Relaxed crystal structures

CuGaP (P63/mmc), relaxed in r2SCAN+rVV10:
{"group": "P6_3/mmc", "cell": {"a": 3.775, "c": 14.648}, "sites": [["Cu", "4e", 0, 0, 0.1644], ["Ga", "2a", 0, 0, 0], ["Ga", "2c", "1/3", "2/3", 0.25], ["P", "4f", "1/3", "2/3", 0.6]]}

CuGaP (P-3m1), relaxed in r2SCAN+rVV10:
{"group": "P-3m1", "cell": {"a": 3.819, "c": 7.934}, "sites": [["Ga", "2c", 0, 0, 0.3446], ["P", "2d", "1/3", "2/3", 0.2154], ["Cu", "2d", "1/3", "2/3", 0.9229]]}

CuGaP (Pmm2), relaxed in r2SCAN+rVV10:
{"group": "Pmm2", "cell": {"a": 3.828, "b": 3.826, "c": 87.194}, "sites": [["P", "1a", 0, 0, 0], ["Ga", "1b", 0, 0.5, 0.0164], ["P", "1d", 0.5, 0.5, 0.0318], ["Ga", "1c", 0.5, 0, 0.0475], ["P", "1a", 0, 0, 0.0631], ["Ga", "1b", 0, 0.5, 0.0788], ["P", "1d", 0.5, 0.5, 0.0944], ["Ga", "1c", 0.5, 0, 0.11], ["P", "1a", 0, 0, 0.1257], ["Ga", "1b", 0, 0.5, 0.1413], ["P", "1d", 0.5, 0.5, 0.157], ["Ga", "1c", 0.5, 0, 0.1726], ["P", "1a", 0, 0, 0.1883], ["Ga", "1b", 0, 0.5, 0.2039], ["P", "1d", 0.5, 0.5, 0.2196], ["Ga", "1c", 0.5, 0, 0.2352], ["P", "1a", 0, 0, 0.2509], ["Ga", "1b", 0, 0.5, 0.2665], ["P", "1d", 0.5, 0.5, 0.2822], ["Ga", "1c", 0.5, 0, 0.2978], ["P", "1a", 0, 0, 0.3135], ["Ga", "1b", 0, 0.5, 0.3291], ["P", "1d", 0.5, 0.5, 0.3448], ["Ga", "1c", 0.5, 0, 0.3604], ["P", "1a", 0, 0, 0.376], ["Ga", "1b", 0, 0.5, 0.3917], ["P", "1d", 0.5, 0.5, 0.4073], ["Ga", "1c", 0.5, 0, 0.423], ["P", "1a", 0, 0, 0.4386], ["Ga", "1b", 0, 0.5, 0.4543], ["P", "1d", 0.5, 0.5, 0.4699], ["Ga", "1c", 0.5, 0, 0.4856], ["P", "1a", 0, 0, 0.5012], ["Ga", "1b", 0, 0.5, 0.5169], ["P", "1d", 0.5, 0.5, 0.5325], ["Ga", "1c", 0.5, 0, 0.5482], ["P", "1a", 0, 0, 0.5638], ["Ga", "1b", 0, 0.5, 0.5795], ["P", "1d", 0.5, 0.5, 0.5951], ["Ga", "1c", 0.5, 0, 0.6108], ["P", "1a", 0, 0, 0.6264], ["Ga", "1b", 0, 0.5, 0.6421], ["P", "1d", 0.5, 0.5, 0.6577], ["Ga", "1c", 0.5, 0, 0.6733], ["P", "1a", 0, 0, 0.689], ["Ga", "1b", 0, 0.5, 0.7046], ["P", "1d", 0.5, 0.5, 0.7203], ["Ga", "1c", 0.5, 0, 0.7357], ["P", "1a", 0, 0, 0.7521], ["Cu", "1b", 0, 0.5, 0.7664], ["Cu", "1c", 0.5, 0, 0.7675], ["Cu", "1a", 0, 0, 0.7854], ["Cu", "1d", 0.5, 0.5, 0.7857], ["Cu", "1b", 0, 0.5, 0.8034], ["Cu", "1c", 0.5, 0, 0.8033], ["Cu", "1a", 0, 0, 0.8212], ["Cu", "1d", 0.5, 0.5, 0.8214], ["Cu", "1b", 0, 0.5, 0.8391], ["Cu", "1c", 0.5, 0, 0.8392], ["Cu", "1a", 0, 0, 0.8572], ["Cu", "1d", 0.5, 0.5, 0.8573], ["Ga", "1b", 0, 0.5, 0.8761], ["Cu", "1c", 0.5, 0, 0.876], ["Cu", "1a", 0, 0, 0.8949], ["Cu", "1d", 0.5, 0.5, 0.8948], ["Cu", "1b", 0, 0.5, 0.913], ["Cu", "1c", 0.5, 0, 0.9129], ["Cu", "1a", 0, 0, 0.9309], ["Cu", "1d", 0.5, 0.5, 0.9307], ["Cu", "1b", 0, 0.5, 0.9488], ["Cu", "1c", 0.5, 0, 0.9487], ["Cu", "1a", 0, 0, 0.9667], ["Cu", "1d", 0.5, 0.5, 0.9664], ["Cu", "1b", 0, 0.5, 0.9846], ["Cu", "1c", 0.5, 0, 0.9857]]}

CuGaP (P3m1), relaxed in r2SCAN+rVV10:
{"group": "P3m1", "cell": {"a": 3.899, "c": 98.382}, "sites": [["P", "1a", 0, 0, 0], ["Ga", "1b", "1/3", "2/3", 0.0103], ["P", "1b", "1/3", "2/3", 0.0345], ["Ga", "1c", "2/3", "1/3", 0.0423], ["P", "1c", "2/3", "1/3", 0.0662], ["Ga", "1a", 0, 0, 0.074], ["P", "1a", 0, 0, 0.0979], ["Ga", "1b", "1/3", "2/3", 0.1057], ["P", "1b", "1/3", "2/3", 0.1297], ["Ga", "1c", "2/3", "1/3", 0.1374], ["P", "1c", "2/3", "1/3", 0.1614], ["Ga", "1a", 0, 0, 0.1691], ["P", "1a", 0, 0, 0.1931], ["Ga", "1b", "1/3", "2/3", 0.2008], ["P", "1b", "1/3", "2/3", 0.2248], ["Ga", "1c", "2/3", "1/3", 0.2326], ["P", "1c", "2/3", "1/3", 0.2565], ["Ga", "1a", 0, 0, 0.2643], ["P", "1a", 0, 0, 0.2882], ["Ga", "1b", "1/3", "2/3", 0.296], ["P", "1b", "1/3", "2/3", 0.3199], ["Ga", "1c", "2/3", "1/3", 0.3277], ["P", "1c", "2/3", "1/3", 0.3517], ["Ga", "1a", 0, 0, 0.3594], ["P", "1a", 0, 0, 0.3834], ["Ga", "1b", "1/3", "2/3", 0.3911], ["P", "1b", "1/3", "2/3", 0.4151], ["Ga", "1c", "2/3", "1/3", 0.4228], ["P", "1c", "2/3", "1/3", 0.4468], ["Ga", "1a", 0, 0, 0.4545], ["P", "1a", 0, 0, 0.4785], ["Ga", "1b", "1/3", "2/3", 0.4862], ["P", "1b", "1/3", "2/3", 0.5102], ["Ga", "1c", "2/3", "1/3", 0.5179], ["P", "1c", "2/3", "1/3", 0.5419], ["Ga", "1a", 0, 0, 0.5497], ["P", "1a", 0, 0, 0.5736], ["Ga", "1b", "1/3", "2/3", 0.5814], ["P", "1b", "1/3", "2/3", 0.6053], ["Ga", "1c", "2/3", "1/3", 0.6131], ["P", "1c", "2/3", "1/3", 0.637], ["Ga", "1a", 0, 0, 0.6448], ["P", "1a", 0, 0, 0.6687], ["Ga", "1b", "1/3", "2/3", 0.6765], ["P", "1b", "1/3", "2/3", 0.7004], ["Ga", "1c", "2/3", "1/3", 0.7082], ["P", "1c", "2/3", "1/3", 0.7322], ["Ga", "1a", 0, 0, 0.7399], ["P", "1a", 0, 0, 0.764], ["Ga", "1b", "1/3", "2/3", 0.7738], ["Cu", "1c", "2/3", "1/3", 0.7871], ["Cu", "1a", 0, 0, 0.7948], ["Cu", "1b", "1/3", "2/3", 0.8016], ["Cu", "1c", "2/3", "1/3", 0.8117], ["Cu", "1a", 0, 0, 0.8198], ["Cu", "1b", "1/3", "2/3", 0.8278], ["Cu", "1c", "2/3", "1/3", 0.8366], ["Cu", "1a", 0, 0, 0.8451], ["Cu", "1b", "1/3", "2/3", 0.8533], ["Cu", "1c", "2/3", "1/3", 0.8618], ["Cu", "1a", 0, 0, 0.8704], ["Cu", "1b", "1/3", "2/3", 0.8787], ["Cu", "1c", "2/3", "1/3", 0.8872], ["Cu", "1a", 0, 0, 0.8957], ["Cu", "1b", "1/3", "2/3", 0.904], ["Cu", "1c", "2/3", "1/3", 0.9126], ["Cu", "1a", 0, 0, 0.921], ["Cu", "1b", "1/3", "2/3", 0.9293], ["Cu", "1c", "2/3", "1/3", 0.9378], ["Cu", "1a", 0, 0, 0.9467], ["Cu", "1b", "1/3", "2/3", 0.9542], ["Cu", "1c", "2/3", "1/3", 0.9631], ["Cu", "1a", 0, 0, 0.973], ["Cu", "1b", "1/3", "2/3", 0.9786], ["Cu", "1c", "2/3", "1/3", 0.9884]]}

CuGaP (P3), relaxed in r2SCAN+rVV10:
{"group": "P3", "cell": {"a": 6.635, "c": 28.237}, "sites": [["P", "3d", 0.3323, -0.0045, 0], ["Ga", "3d", 0.6682, 0.0027, 0.0308], ["P", "3d", 0.6668, 0.0009, 0.1142], ["Ga", "1a", 0, 0, 0.1422], ["Ga", "1b", "1/3", "2/3", 0.1421], ["Ga", "1c", "2/3", "1/3", 0.1426], ["P", "1a", 0, 0, 0.2254], ["P", "1b", "1/3", "2/3", 0.2254], ["P", "1c", "2/3", "1/3", 0.2257], ["Ga", "3d", 0.3331, -0.0003, 0.2536], ["P", "3d", 0.3332, -0.0001, 0.3368], ["Ga", "3d", 0.6666, 0, 0.3649], ["P", "3d", 0.6666, 0.0001, 0.4482], ["Ga", "1a", 0, 0, 0.4762], ["Ga", "1b", "1/3", "2/3", 0.4763], ["Ga", "1c", "2/3", "1/3", 0.4763], ["P", "1a", 0, 0, 0.5594], ["P", "1b", "1/3", "2/3", 0.5596], ["P", "1c", "2/3", "1/3", 0.5596], ["Ga", "3d", 0.3329, -0.0002, 0.5876], ["P", "3d", 0.3345, 0.0028, 0.6712], ["Ga", "3d", 0.6633, -0.0059, 0.7019], ["Cu", "1a", 0, 0, 0.7791], ["Cu", "3d", 0.2836, 0.8561, 0.7779], ["Cu", "3d", 0.714, 0.1424, 0.7823], ["Cu", "1b", "1/3", "2/3", 0.8531], ["Cu", "3d", 0.6184, 0.5244, 0.853], ["Cu", "3d", 0.0492, 0.8118, 0.8541], ["Cu", "1c", "2/3", "1/3", 0.9244], ["Cu", "3d", 0.9533, 0.193, 0.9253], ["Cu", "3d", 0.3863, 0.4803, 0.9274]]}

CuGaP (Pmm2), no spin, relaxed in r2SCAN+rVV10:
{"group": "Pmm2", "cell": {"a": 3.82, "b": 3.82, "c": 87.648}, "sites": [["P", "1a", 0, 0, 0], ["Ga", "1b", 0, 0.5, 0.0163], ["P", "1d", 0.5, 0.5, 0.0317], ["Ga", "1c", 0.5, 0, 0.0473], ["P", "1a", 0, 0, 0.0629], ["Ga", "1b", 0, 0.5, 0.0785], ["P", "1d", 0.5, 0.5, 0.0941], ["Ga", "1c", 0.5, 0, 0.1096], ["P", "1a", 0, 0, 0.1252], ["Ga", "1b", 0, 0.5, 0.1408], ["P", "1d", 0.5, 0.5, 0.1564], ["Ga", "1c", 0.5, 0, 0.172], ["P", "1a", 0, 0, 0.1876], ["Ga", "1b", 0, 0.5, 0.2032], ["P", "1d", 0.5, 0.5, 0.2188], ["Ga", "1c", 0.5, 0, 0.2344], ["P", "1a", 0, 0, 0.25], ["Ga", "1b", 0, 0.5, 0.2656], ["P", "1d", 0.5, 0.5, 0.2812], ["Ga", "1c", 0.5, 0, 0.2967], ["P", "1a", 0, 0, 0.3123], ["Ga", "1b", 0, 0.5, 0.3279], ["P", "1d", 0.5, 0.5, 0.3435], ["Ga", "1c", 0.5, 0, 0.3591], ["P", "1a", 0, 0, 0.3747], ["Ga", "1b", 0, 0.5, 0.3903], ["P", "1d", 0.5, 0.5, 0.4059], ["Ga", "1c", 0.5, 0, 0.4215], ["P", "1a", 0, 0, 0.4371], ["Ga", "1b", 0, 0.5, 0.4527], ["P", "1d", 0.5, 0.5, 0.4683], ["Ga", "1c", 0.5, 0, 0.4838], ["P", "1a", 0, 0, 0.4994], ["Ga", "1b", 0, 0.5, 0.515], ["P", "1d", 0.5, 0.5, 0.5306], ["Ga", "1c", 0.5, 0, 0.5462], ["P", "1a", 0, 0, 0.5618], ["Ga", "1b", 0, 0.5, 0.5774], ["P", "1d", 0.5, 0.5, 0.593], ["Ga", "1c", 0.5, 0, 0.6086], ["P", "1a", 0, 0, 0.6242], ["Ga", "1b", 0, 0.5, 0.6398], ["P", "1d", 0.5, 0.5, 0.6554], ["Ga", "1c", 0.5, 0, 0.671], ["P", "1a", 0, 0, 0.6866], ["Ga", "1b", 0, 0.5, 0.7021], ["P", "1d", 0.5, 0.5, 0.7178], ["Ga", "1c", 0.5, 0, 0.7333], ["P", "1a", 0, 0, 0.7498], ["Ga", "1b", 0, 0.5, 0.7677], ["Cu", "1c", 0.5, 0, 0.7688], ["Cu", "1a", 0, 0, 0.788], ["Cu", "1d", 0.5, 0.5, 0.7867], ["Cu", "1b", 0, 0.5, 0.8057], ["Cu", "1c", 0.5, 0, 0.8056], ["Cu", "1a", 0, 0, 0.8235], ["Cu", "1d", 0.5, 0.5, 0.8234], ["Cu", "1b", 0, 0.5, 0.8414], ["Cu", "1c", 0.5, 0, 0.8414], ["Cu", "1a", 0, 0, 0.8593], ["Cu", "1d", 0.5, 0.5, 0.8592], ["Cu", "1b", 0, 0.5, 0.8771], ["Cu", "1c", 0.5, 0, 0.8771], ["Cu", "1a", 0, 0, 0.8952], ["Cu", "1d", 0.5, 0.5, 0.895], ["Cu", "1b", 0, 0.5, 0.913], ["Cu", "1c", 0.5, 0, 0.913], ["Cu", "1a", 0, 0, 0.9309], ["Cu", "1d", 0.5, 0.5, 0.9308], ["Cu", "1b", 0, 0.5, 0.9488], ["Cu", "1c", 0.5, 0, 0.9487], ["Cu", "1a", 0, 0, 0.9668], ["Cu", "1d", 0.5, 0.5, 0.9664], ["Cu", "1b", 0, 0.5, 0.9846], ["Cu", "1c", 0.5, 0, 0.9857]]}

CuGaP (F-43m), relaxed in r2SCAN+rVV10:
{"group": "F-43m", "cell": {"a": 5.775}, "sites": [["Ga", "4a", 0, 0, 0], ["Cu", "4b", 0.5, 0.5, 0.5], ["P", "4c", 0.25, 0.25, 0.25]]}

CuGaP (Pmm2), relaxed in r2SCAN+rVV10:
{"group": "Pmm2", "cell": {"a": 3.823, "b": 3.824, "c": 90.607}, "sites": [["P", "1a", 0, 0, 0], ["Ga", "1b", 0, 0.5, 0.0157], ["P", "1d", 0.5, 0.5, 0.0306], ["Ga", "1c", 0.5, 0, 0.0457], ["P", "1a", 0, 0, 0.0608], ["Ga", "1b", 0, 0.5, 0.0758], ["P", "1d", 0.5, 0.5, 0.0909], ["Ga", "1c", 0.5, 0, 0.106], ["P", "1a", 0, 0, 0.121], ["Ga", "1b", 0, 0.5, 0.1361], ["P", "1d", 0.5, 0.5, 0.1512], ["Ga", "1c", 0.5, 0, 0.1662], ["P", "1a", 0, 0, 0.1813], ["Ga", "1b", 0, 0.5, 0.1964], ["P", "1d", 0.5, 0.5, 0.2115], ["Ga", "1c", 0.5, 0, 0.2265], ["P", "1a", 0, 0, 0.2416], ["Ga", "1b", 0, 0.5, 0.2567], ["P", "1d", 0.5, 0.5, 0.2717], ["Ga", "1c", 0.5, 0, 0.2868], ["P", "1a", 0, 0, 0.3019], ["Ga", "1b", 0, 0.5, 0.3169], ["P", "1d", 0.5, 0.5, 0.332], ["Ga", "1c", 0.5, 0, 0.3471], ["P", "1a", 0, 0, 0.3622], ["Ga", "1b", 0, 0.5, 0.3772], ["P", "1d", 0.5, 0.5, 0.3923], ["Ga", "1c", 0.5, 0, 0.4073], ["P", "1a", 0, 0, 0.4224], ["Ga", "1b", 0, 0.5, 0.4375], ["P", "1d", 0.5, 0.5, 0.4526], ["Ga", "1c", 0.5, 0, 0.4676], ["P", "1a", 0, 0, 0.4827], ["Ga", "1b", 0, 0.5, 0.4978], ["P", "1d", 0.5, 0.5, 0.5128], ["Ga", "1c", 0.5, 0, 0.5279], ["P", "1a", 0, 0, 0.543], ["Ga", "1b", 0, 0.5, 0.558], ["P", "1d", 0.5, 0.5, 0.5731], ["Ga", "1c", 0.5, 0, 0.5882], ["P", "1a", 0, 0, 0.6033], ["Ga", "1b", 0, 0.5, 0.6183], ["P", "1d", 0.5, 0.5, 0.6334], ["Ga", "1c", 0.5, 0, 0.6485], ["P", "1a", 0, 0, 0.6635], ["Ga", "1b", 0, 0.5, 0.6786], ["P", "1d", 0.5, 0.5, 0.6937], ["Ga", "1c", 0.5, 0, 0.7088], ["P", "1a", 0, 0, 0.7239], ["Ga", "1b", 0, 0.5, 0.7394], ["P", "1d", 0.5, 0.5, 0.7571], ["Cu", "1a", 0, 0, 0.7588], ["Cu", "1b", 0, 0.5, 0.7764], ["Cu", "1c", 0.5, 0, 0.7751], ["Cu", "1a", 0, 0, 0.7933], ["Cu", "1d", 0.5, 0.5, 0.7937], ["Cu", "1b", 0, 0.5, 0.8107], ["Cu", "1c", 0.5, 0, 0.8106], ["Cu", "1a", 0, 0, 0.8279], ["Cu", "1d", 0.5, 0.5, 0.8279], ["Cu", "1b", 0, 0.5, 0.8451], ["Cu", "1c", 0.5, 0, 0.8452], ["Cu", "1a", 0, 0, 0.8626], ["Cu", "1d", 0.5, 0.5, 0.8625], ["Ga", "1b", 0, 0.5, 0.8807], ["Cu", "1c", 0.5, 0, 0.8806], ["Cu", "1a", 0, 0, 0.8987], ["Cu", "1d", 0.5, 0.5, 0.8987], ["Cu", "1b", 0, 0.5, 0.9162], ["Cu", "1c", 0.5, 0, 0.9161], ["Cu", "1a", 0, 0, 0.9334], ["Cu", "1d", 0.5, 0.5, 0.9333], ["Cu", "1b", 0, 0.5, 0.9507], ["Cu", "1c", 0.5, 0, 0.9506], ["Cu", "1a", 0, 0, 0.9679], ["Cu", "1d", 0.5, 0.5, 0.9676], ["Cu", "1b", 0, 0.5, 0.9852], ["Cu", "1c", 0.5, 0, 0.9862]]}

CuGaP (Imm2), relaxed in r2SCAN+rVV10:
{"group": "Imm2", "cell": {"a": 3.842, "b": 3.867, "c": 55.058}, "sites": [["Cu", "2a", 0, 0, 0], ["Cu", "2a", 0, 0, 0.0565], ["Cu", "2a", 0, 0, 0.1128], ["Cu", "2a", 0, 0, 0.5567], ["Cu", "2a", 0, 0, 0.6144], ["Cu", "2b", 0, 0.5, 0.0268], ["Cu", "2b", 0, 0.5, 0.0847], ["Cu", "2b", 0, 0.5, 0.5847], ["Ga", "2a", 0, 0, 0.1623], ["Ga", "2a", 0, 0, 0.2604], ["Ga", "2a", 0, 0, 0.3589], ["Ga", "2a", 0, 0, 0.4574], ["Ga", "2a", 0, 0, 0.7111], ["Ga", "2a", 0, 0, 0.8096], ["Ga", "2a", 0, 0, 0.9081], ["Ga", "2b", 0, 0.5, 0.5277], ["P", "2b", 0, 0.5, 0.1365], ["P", "2b", 0, 0.5, 0.2357], ["P", "2b", 0, 0.5, 0.3342], ["P", "2b", 0, 0.5, 0.4327], ["P", "2b", 0, 0.5, 0.6865], ["P", "2b", 0, 0.5, 0.785], ["P", "2b", 0, 0.5, 0.8835], ["P", "2b", 0, 0.5, 0.9819]]}

CuGaP (Amm2), no spin, relaxed in r2SCAN+rVV10:
{"group": "Amm2", "cell": {"a": 3.824, "b": 3.832, "c": 182.044}, "sites": [["Cu", "2a", 0, 0, 0], ["Ga", "2b", 0.5, 0, 0.0086], ["Cu", "2a", 0, 0, 0.5081], ["Cu", "2a", 0, 0, 0.0173], ["Cu", "2b", 0.5, 0, 0.5174], ["Cu", "2b", 0.5, 0, 0.0262], ["Cu", "2a", 0, 0, 0.526], ["Cu", "2a", 0, 0, 0.0346], ["Cu", "2b", 0.5, 0, 0.5347], ["Cu", "2b", 0.5, 0, 0.0433], ["Cu", "2a", 0, 0, 0.5432], ["Cu", "2a", 0, 0, 0.0519], ["Cu", "2b", 0.5, 0, 0.5519], ["Cu", "2b", 0.5, 0, 0.0605], ["Cu", "2a", 0, 0, 0.5604], ["Cu", "2a", 0, 0, 0.069], ["Cu", "2b", 0.5, 0, 0.5691], ["Cu", "2b", 0.5, 0, 0.0777], ["Cu", "2a", 0, 0, 0.5776], ["Cu", "2a", 0, 0, 0.0862], ["Cu", "2b", 0.5, 0, 0.5863], ["Cu", "2b", 0.5, 0, 0.0949], ["Cu", "2a", 0, 0, 0.5948], ["Cu", "2a", 0, 0, 0.1034], ["Cu", "2b", 0.5, 0, 0.6035], ["Cu", "2b", 0.5, 0, 0.1121], ["Cu", "2a", 0, 0, 0.6126], ["P", "2b", 0.5, 0, 0.6195], ["P", "2b", 0.5, 0, 0.6497], ["P", "2b", 0.5, 0, 0.6796], ["P", "2b", 0.5, 0, 0.7096], ["P", "2b", 0.5, 0, 0.7396], ["P", "2b", 0.5, 0, 0.7696], ["P", "2b", 0.5, 0, 0.7995], ["P", "2b", 0.5, 0, 0.8295], ["P", "2b", 0.5, 0, 0.8595], ["P", "2b", 0.5, 0, 0.8895], ["P", "2b", 0.5, 0, 0.9194], ["P", "2b", 0.5, 0, 0.9494], ["P", "2b", 0.5, 0, 0.9794], ["Ga", "2b", 0.5, 0, 0.1273], ["Ga", "2b", 0.5, 0, 0.1572], ["Ga", "2b", 0.5, 0, 0.1871], ["Ga", "2b", 0.5, 0, 0.2171], ["Ga", "2b", 0.5, 0, 0.2471], ["Ga", "2b", 0.5, 0, 0.2771], ["Ga", "2b", 0.5, 0, 0.307], ["Ga", "2b", 0.5, 0, 0.337], ["Ga", "2b", 0.5, 0, 0.367], ["Ga", "2b", 0.5, 0, 0.3969], ["Ga", "2b", 0.5, 0, 0.4269], ["Ga", "2b", 0.5, 0, 0.4569], ["Ga", "2b", 0.5, 0, 0.4869], ["P", "2a", 0, 0, 0.1347], ["P", "2a", 0, 0, 0.1647], ["P", "2a", 0, 0, 0.1946], ["P", "2a", 0, 0, 0.2246], ["P", "2a", 0, 0, 0.2546], ["P", "2a", 0, 0, 0.2845], ["P", "2a", 0, 0, 0.3145], ["P", "2a", 0, 0, 0.3445], ["P", "2a", 0, 0, 0.3745], ["P", "2a", 0, 0, 0.4044], ["P", "2a", 0, 0, 0.4344], ["P", "2a", 0, 0, 0.4644], ["P", "2a", 0, 0, 0.4943], ["Ga", "2a", 0, 0, 0.6422], ["Ga", "2a", 0, 0, 0.6722], ["Ga", "2a", 0, 0, 0.7021], ["Ga", "2a", 0, 0, 0.7321], ["Ga", "2a", 0, 0, 0.7621], ["Ga", "2a", 0, 0, 0.792], ["Ga", "2a", 0, 0, 0.822], ["Ga", "2a", 0, 0, 0.852], ["Ga", "2a", 0, 0, 0.882], ["Ga", "2a", 0, 0, 0.9119], ["Ga", "2a", 0, 0, 0.9419], ["Ga", "2a", 0, 0, 0.9719]]}
